Relaxed crystal structures

Sc8RuAg2 (C2/m), relaxed in r2SCAN:
{"group": "C2/m", "cell": {"a": 15.956, "b": 4.892, "c": 6.43, "beta": 109.8}, "sites": [["Sc", "4i", 0.0951, 0, 0.4298], ["Sc", "4i", 0.1606, 0, 0.9594], ["Sc", "4i", 0.3071, 0, 0.7137], ["Sc", "4i", 0.4741, 0, 0.2063], ["Ru", "2a", 0, 0, 0], ["Ag", "4i", 0.3181, 0, 0.3023]]}

Sc3IrAg2 (Cmmm), relaxed in r2SCAN:
{"group": "Cmmm", "cell": {"a": 4.69, "b": 14.041, "c": 6.825}, "sites": [["Sc", "4k", 0, 0, 0.2367], ["Sc", "8n", 0, 0.3285, 0.2317], ["Ir", "4i", 0, 0.1649, 0], ["Ag", "2b", 0.5, 0, 0], ["Ag", "2c", 0.5, 0, 0.5], ["Ag", "4j", 0, 0.1666, 0.5]]}

Sc3RuAg2 (Cmmm), relaxed in r2SCAN:
{"group": "Cmmm", "cell": {"a": 4.692, "b": 14.009, "c": 6.801}, "sites": [["Sc", "4k", 0, 0, 0.2355], ["Sc", "8n", 0, 0.3274, 0.2299], ["Ru", "4i", 0, 0.1659, 0], ["Ag", "2b", 0.5, 0, 0], ["Ag", "2c", 0.5, 0, 0.5], ["Ag", "4j", 0, 0.1642, 0.5]]}

Sc5Ag4Si6 (Immm), relaxed in r2SCAN:
{"group": "Immm", "cell": {"a": 4.035, "b": 9.771, "c": 13.38}, "sites": [["Sc", "2a", 0, 0, 0], ["Sc", "4h", 0, 0.1689, 0.5], ["Sc", "4i", 0, 0, 0.2693], ["Ag", "8l", 0, 0.2713, 0.1701], ["Si", "4j", 0.5, 0, 0.4133], ["Si", "8l", 0, 0.3819, 0.3621]]}

Sc5Ag2Si8 (Imm2), relaxed in r2SCAN:
{"group": "Imm2", "cell": {"a": 3.865, "b": 9.688, "c": 13.966}, "sites": [["Sc", "2a", 0, 0, 0], ["Sc", "4d", 0, 0.1764, 0.5043], ["Sc", "2a", 0, 0, 0.281], ["Sc", "2a", 0, 0, 0.7374], ["Ag", "4d", 0, 0.2715, 0.1714], ["Si", "4d", 0, 0.2643, 0.8667], ["Si", "2b", 0, 0.5, 0.9225], ["Si", "2b", 0, 0.5, 0.0892], ["Si", "4d", 0, 0.3755, 0.3586], ["Si", "4d", 0, 0.3833, 0.64]]}

Sc4Ag3Ga (P4/mmm), relaxed in r2SCAN:
{"group": "P4/mmm", "cell": {"a": 3.401, "c": 13.569}, "sites": [["Sc", "2g", 0, 0, 0.1264], ["Sc", "2g", 0, 0, 0.3791], ["Ag", "1c", 0.5, 0.5, 0], ["Ag", "2h", 0.5, 0.5, 0.2541], ["Ga", "1d", 0.5, 0.5, 0.5]]}

Sc4AgCd3 (P4/mmm), relaxed in r2SCAN:
{"group": "P4/mmm", "cell": {"a": 3.488, "c": 14.038}, "sites": [["Sc", "2g", 0, 0, 0.1173], ["Sc", "2g", 0, 0, 0.373], ["Ag", "1c", 0.5, 0.5, 0], ["Cd", "2h", 0.5, 0.5, 0.2466], ["Cd", "1d", 0.5, 0.5, 0.5]]}

Sc4Ag3Ga (P4/mmm), relaxed in PBEsol:
{"group": "P4/mmm", "cell": {"a": 3.365, "c": 13.464}, "sites": [["Sc", "2g", 0, 0, 0.1263], ["Sc", "2g", 0, 0, 0.379], ["Ag", "1c", 0.5, 0.5, 0], ["Ag", "2h", 0.5, 0.5, 0.254], ["Ga", "1d", 0.5, 0.5, 0.5]]}

Sc2RuAg3 (P4/mmm), relaxed in r2SCAN:
{"group": "P4/mmm", "cell": {"a": 3.288, "c": 9.887}, "sites": [["Sc", "2g", 0, 0, 0.153], ["Ru", "1c", 0.5, 0.5, 0], ["Ag", "1b", 0, 0, 0.5], ["Ag", "2h", 0.5, 0.5, 0.3368]]}

Sc4Ag3Ga (Im-3m), relaxed in r2SCAN:
{"group": "Im-3m", "cell": {"a": 6.803}, "sites": [["Sc", "8c", 0.25, 0.25, 0.25], ["Ag", "6b", 0, 0.5, 0.5], ["Ga", "2a", 0, 0, 0]]}
